Relaxed structures from a DFT study of one W atom on free-standing monolayer 1H-WSe2 with two neighbouring empty Se columns

They can include metastable forms and reference structures, such as a clean host or a free molecule. Learned potentials proposed many of the starting structures, and made any amorphous part.

A slab (Se50W28, net moment 2 μB), relaxed in r2SCAN+rVV10:
78
Lattice="14.8463 8.5715 0 -14.8463 8.5715 0 0 0 17" pbc="T T F"
Se 0.743 4.29 6.771
Se -2.426 4.364 6.775
Se -10.834 7.086 6.821
Se 2.509 7.115 6.839
Se -4.14 7.187 6.834
Se -0.815 7.188 6.83
Se -2.455 10.045 6.824
Se 0.871 9.993 6.823
Se 4.186 9.976 6.846
Se -0.681 12.913 6.808
Se 2.496 12.867 6.813
Se -2.159 15.828 6.768
Se 4.061 4.16 6.882
Se -5.747 4.277 6.859
Se 5.841 7.107 6.872
Se -7.475 7.153 6.86
Se 9.249 7.188 6.905
Se -12.816 9.718 6.95
Se -9.23 9.98 6.898
Se -5.806 10.033 6.856
Se 7.526 9.982 6.872
Se 10.927 10.033 6.88
Se 5.803 12.829 6.857
Se -7.403 12.856 6.872
Se -4.027 12.914 6.852
W -0.359 16.382 8.389
W 3.876 2.251 8.531
W -2.335 2.538 8.533
W 0.468 2.483 8.526
W -7.413 5.236 8.517
W 2.434 5.199 8.492
W 5.762 5.188 8.522
W -4.106 5.278 8.491
W -0.822 5.283 8.495
W -12.576 7.704 8.513
W -9.17 8.062 8.525
W -5.799 8.118 8.507
W -2.471 8.143 8.492
W 0.856 8.1 8.491
W 4.167 8.07 8.51
W 7.522 8.084 8.533
W 10.995 8.139 8.545
W -7.48 10.946 8.521
W 2.513 10.937 8.495
W 5.837 10.924 8.522
W 9.182 10.948 8.533
W -4.096 10.988 8.499
W -0.768 10.97 8.485
W -5.691 13.825 8.52
W 4.118 13.773 8.514
W -2.284 13.878 8.472
W 0.934 13.915 8.476
W -0.922 1.068 9.975
Se 4.045 4.189 10.149
Se -3.993 12.911 10.143
Se -0.689 12.906 10.149
Se -5.736 4.3 10.169
Se 0.782 4.282 10.195
Se -2.452 4.367 10.196
Se -10.835 7.086 10.214
Se 2.494 7.114 10.157
Se 5.823 7.108 10.172
Se -7.46 7.155 10.172
Se -4.128 7.187 10.158
Se -0.816 7.194 10.157
Se 9.246 7.166 10.167
Se -12.955 9.644 10.227
Se -9.22 9.979 10.157
Se -5.786 10.031 10.161
Se -2.442 10.045 10.156
Se 0.861 9.995 10.156
Se 4.163 9.978 10.172
Se 7.514 9.987 10.191
Se 10.936 10.015 10.232
Se 5.797 12.834 10.179
Se -7.399 12.855 10.171
Se 2.464 12.864 10.171
Se -2.066 15.769 10.194

A slab (Se50W28, net moment 2 μB), relaxed in r2SCAN+rVV10:
78
Lattice="14.8463 8.5715 0 -14.8463 8.5715 0 0 0 17" pbc="T T F"
Se 12.458 7.257 6.68
Se -10.695 7.067 6.78
Se 10.759 10.046 6.833
Se 0.743 4.085 6.93
Se -2.459 4.212 6.884
Se 4.063 4.186 6.922
Se -5.761 4.304 6.867
Se 7.423 4.288 6.894
Se -0.822 7.108 6.907
Se 2.44 7.068 6.905
Se 5.747 7.104 6.896
Se -7.396 7.156 6.867
Se -4.093 7.16 6.884
Se 9.079 7.156 6.858
Se -12.58 9.846 6.877
Se -9.128 10.002 6.891
Se -5.748 10.04 6.895
Se 0.822 10.016 6.907
Se 4.105 9.978 6.889
Se 7.422 9.988 6.865
Se -2.432 10.057 6.908
Se 5.788 12.836 6.876
Se -4.035 12.936 6.916
Se 2.482 12.93 6.878
Se -0.709 13.025 6.93
W 13.73 8.639 8.298
W -2.432 2.272 8.535
W -7.41 5.242 8.53
W -4.115 5.238 8.542
W 9.098 5.276 8.541
W -12.329 7.928 8.512
W -9.076 8.08 8.514
W -5.751 8.115 8.543
W 7.427 8.087 8.537
W 10.763 8.141 8.481
W 5.777 10.929 8.54
W 2.477 10.977 8.547
W 9.072 10.967 8.525
W 4.151 13.817 8.535
W -2.361 13.989 8.545
W 0.597 2.092 8.561
W 2.413 5.137 8.566
W -0.848 5.164 8.56
W 5.746 5.192 8.559
W -2.455 8.115 8.559
W 0.819 8.076 8.564
W 4.097 8.059 8.556
W -10.838 10.827 8.558
W -7.434 10.954 8.55
W -4.086 11.009 8.56
W -0.789 11.039 8.568
W 0.919 13.987 8.624
W 0.526 16.174 9.884
Se 0.737 4.083 10.194
Se -2.475 4.2 10.208
Se 4.067 4.184 10.207
Se -5.769 4.295 10.198
Se -10.704 7.129 10.214
Se -4.108 7.15 10.212
Se -0.827 7.106 10.216
Se 2.447 7.074 10.221
Se 5.767 7.115 10.205
Se -7.414 7.154 10.192
Se 9.121 7.181 10.186
Se 12.57 7.436 10.181
Se -9.115 9.97 10.19
Se -5.755 10.031 10.207
Se 0.833 10.019 10.212
Se 4.116 9.985 10.207
Se 7.435 9.993 10.2
Se 10.75 10.018 10.192
Se -2.44 10.052 10.22
Se 5.796 12.843 10.197
Se -7.41 12.861 10.208
Se 2.489 12.909 10.23
Se -4.041 12.966 10.19
Se -0.756 13.022 10.245
Se -12.676 9.753 10.32

A slab (Se50W28, net moment 2 μB), relaxed in r2SCAN+rVV10:
78
Lattice="14.8463 8.5715 0 -14.8463 8.5715 0 0 0 17" pbc="T T F"
Se 2.682 12.721 6.681
Se 0.748 4.179 6.818
Se 4.053 4.193 6.846
Se -5.748 4.317 6.835
Se -2.465 4.316 6.788
Se -10.861 7.089 6.833
Se -0.835 7.149 6.849
Se 2.458 7.083 6.837
Se 5.788 7.077 6.838
Se -7.466 7.159 6.84
Se -4.128 7.194 6.836
Se 9.113 7.162 6.831
Se 12.546 7.382 6.804
Se 4.186 9.903 6.83
Se -9.167 9.967 6.846
Se 0.854 10.001 6.841
Se 7.46 9.979 6.833
Se 10.772 10.07 6.837
Se 5.844 12.826 6.837
Se -4.111 12.907 6.783
Se -12.647 9.789 6.901
Se -5.776 10.03 6.853
Se -2.419 10.087 6.851
Se -7.431 12.841 6.851
Se -0.687 13.079 6.89
W 0.562 2.324 8.499
W -2.447 2.494 8.5
W -7.395 5.247 8.5
W -0.847 5.207 8.5
W 2.416 5.169 8.5
W 5.734 5.177 8.5
W -4.105 5.283 8.5
W 9.108 5.257 8.5
W -12.596 7.748 8.5
W 4.139 8.016 8.5
W -9.163 8.064 8.5
W -5.794 8.114 8.5
W -2.477 8.149 8.5
W 0.833 8.086 8.5
W 7.445 8.067 8.5
W 10.741 8.148 8.5
W 13.72 8.967 8.501
W -10.855 10.854 8.5
W -7.473 10.93 8.5
W 2.56 10.872 8.5
W 5.811 10.906 8.5
W -4.097 11.032 8.5
W -0.744 11.038 8.501
W 9.086 10.983 8.5
W 1.313 13.553 8.5
W 4.165 13.747 8.5
W -2.596 13.898 8.5
W -0.305 15.312 8.501
Se -12.647 9.79 10.098
Se -5.776 10.03 10.148
Se -2.419 10.087 10.15
Se -7.431 12.841 10.149
Se -0.686 13.081 10.111
Se 0.748 4.178 10.181
Se 4.053 4.193 10.153
Se -5.748 4.317 10.165
Se -2.465 4.315 10.211
Se -10.862 7.089 10.166
Se -0.835 7.149 10.151
Se 2.458 7.082 10.163
Se 5.788 7.077 10.162
Se -7.467 7.159 10.16
Se -4.128 7.193 10.165
Se 9.113 7.163 10.169
Se 12.544 7.382 10.197
Se 4.186 9.903 10.171
Se -9.168 9.967 10.154
Se 0.854 10.001 10.16
Se 7.46 9.979 10.167
Se 10.772 10.07 10.163
Se 5.844 12.826 10.163
Se -4.111 12.907 10.218
Se 2.683 12.721 10.319

A slab (Se50W28, net moment 2 μB), relaxed in r2SCAN+rVV10:
78
Lattice="14.8463 8.5715 0 -14.8463 8.5715 0 0 0 17" pbc="T T F"
Se 2.018 1.218 6.714
Se 10.902 9.99 6.747
Se 4.054 4.242 6.813
Se -5.757 4.291 6.789
Se -2.444 4.316 6.769
Se 0.797 4.308 6.778
Se 7.428 4.295 6.795
Se -10.911 7.142 6.782
Se 2.481 7.137 6.811
Se 5.805 7.133 6.795
Se -7.493 7.156 6.784
Se -4.147 7.164 6.798
Se -0.833 7.187 6.804
Se 9.217 7.166 6.806
Se -9.211 9.998 6.798
Se -5.807 10.02 6.8
Se -2.476 10.029 6.804
Se 0.835 10.001 6.805
Se 4.136 10.002 6.791
Se 7.485 10 6.777
Se -4.053 12.895 6.817
Se -0.769 12.883 6.817
Se 2.409 12.892 6.786
Se 5.745 12.863 6.788
Se -2.102 15.747 6.786
W -0.688 1.013 7.061
W 3.921 2.316 8.44
W -2.303 2.442 8.387
W -7.443 5.242 8.439
W 5.755 5.217 8.449
W -12.693 7.887 8.446
W -9.194 8.084 8.436
W -5.822 8.104 8.45
W 7.495 8.097 8.438
W 10.958 8.113 8.442
W 5.802 10.948 8.442
W 9.161 10.944 8.43
W -7.489 10.953 8.444
W 4.052 13.816 8.445
W 0.586 2.525 8.479
W 2.438 5.23 8.485
W -4.115 5.251 8.46
W -0.815 5.277 8.466
W -2.497 8.127 8.465
W 0.832 8.107 8.472
W 4.148 8.097 8.457
W -4.129 10.975 8.466
W -0.808 10.953 8.479
W 2.481 10.958 8.463
W -5.724 13.821 8.455
W -2.383 13.846 8.51
W 0.814 13.902 8.472
W -0.465 16.204 8.639
Se 2.155 1.263 10.07
Se 4.074 4.213 10.103
Se -5.766 4.278 10.096
Se -2.422 4.3 10.143
Se 7.421 4.289 10.103
Se -10.907 7.14 10.102
Se 2.493 7.148 10.132
Se 5.82 7.135 10.101
Se -7.504 7.152 10.098
Se -4.159 7.158 10.119
Se -0.84 7.181 10.129
Se 9.205 7.188 10.075
Se -9.215 9.994 10.076
Se -5.827 10.013 10.107
Se -2.487 10.022 10.139
Se 0.847 10.002 10.138
Se 4.155 10.007 10.117
Se 7.496 10.001 10.092
Se 10.922 10.027 10.067
Se -4.092 12.881 10.135
Se 2.434 12.896 10.134
Se 5.751 12.864 10.095
Se 0.749 4.344 10.227
Se -0.748 12.882 10.158
Se -2.269 15.773 10.286

A slab (Se50W28, net moment 2 μB), relaxed in r2SCAN+rVV10:
78
Lattice="14.8463 8.5715 0 -14.8463 8.5715 0 0 0 17" pbc="T T F"
Se -2.461 4.513 6.681
Se 0.736 4.172 6.831
Se 4.076 4.2 6.843
Se -5.73 4.291 6.838
Se -10.826 7.111 6.815
Se -7.456 7.139 6.835
Se 2.494 7.077 6.837
Se 5.825 7.106 6.849
Se 9.149 7.109 6.778
Se -4.149 7.225 6.828
Se -0.789 7.198 6.835
Se -9.16 9.965 6.844
Se -5.795 10.025 6.835
Se -2.447 10.022 6.83
Se 0.892 9.986 6.832
Se 4.193 9.951 6.832
Se 7.554 9.985 6.847
Se -7.414 12.838 6.847
Se -0.712 12.844 6.833
Se 2.533 12.83 6.784
Se 5.802 12.826 6.846
Se -4.06 12.861 6.827
Se -2.158 15.721 6.794
Se 2.182 1.276 6.899
Se 11.015 9.989 6.885
W 0.44 2.34 8.497
W -2.424 2.911 8.501
W -7.399 5.229 8.497
W 2.43 5.155 8.497
W 5.757 5.187 8.497
W -4.122 5.332 8.498
W -0.831 5.285 8.499
W -12.525 7.876 8.496
W 10.765 7.926 8.495
W 4.157 8.048 8.497
W -9.134 8.059 8.497
W -5.807 8.128 8.498
W -2.468 8.13 8.498
W 0.875 8.095 8.497
W 7.533 8.059 8.496
W 13.136 9.202 8.489
W -10.846 10.867 8.497
W -7.468 10.929 8.497
W -0.764 10.928 8.497
W 2.55 10.926 8.496
W 5.847 10.903 8.496
W -4.109 10.966 8.497
W 9.215 10.96 8.497
W -5.712 13.811 8.496
W -2.392 13.78 8.495
W 0.965 13.756 8.495
W 4.113 13.786 8.496
W -0.192 15.95 8.485
Se 2.182 1.276 10.096
Se 5.826 7.106 10.144
Se 7.553 9.985 10.146
Se 11.006 9.989 10.106
Se -7.413 12.839 10.146
Se 5.801 12.825 10.147
Se 0.737 4.172 10.165
Se 4.076 4.2 10.151
Se -5.731 4.29 10.157
Se -10.826 7.11 10.179
Se -7.456 7.139 10.16
Se 2.495 7.077 10.157
Se 9.151 7.109 10.213
Se -4.149 7.226 10.169
Se -0.789 7.2 10.161
Se -9.16 9.965 10.151
Se -5.795 10.026 10.16
Se -2.446 10.023 10.165
Se 0.893 9.987 10.162
Se 4.193 9.951 10.161
Se -0.712 12.846 10.158
Se 2.532 12.831 10.208
Se -4.059 12.864 10.165
Se -2.147 15.731 10.188
Se -2.46 4.513 10.319
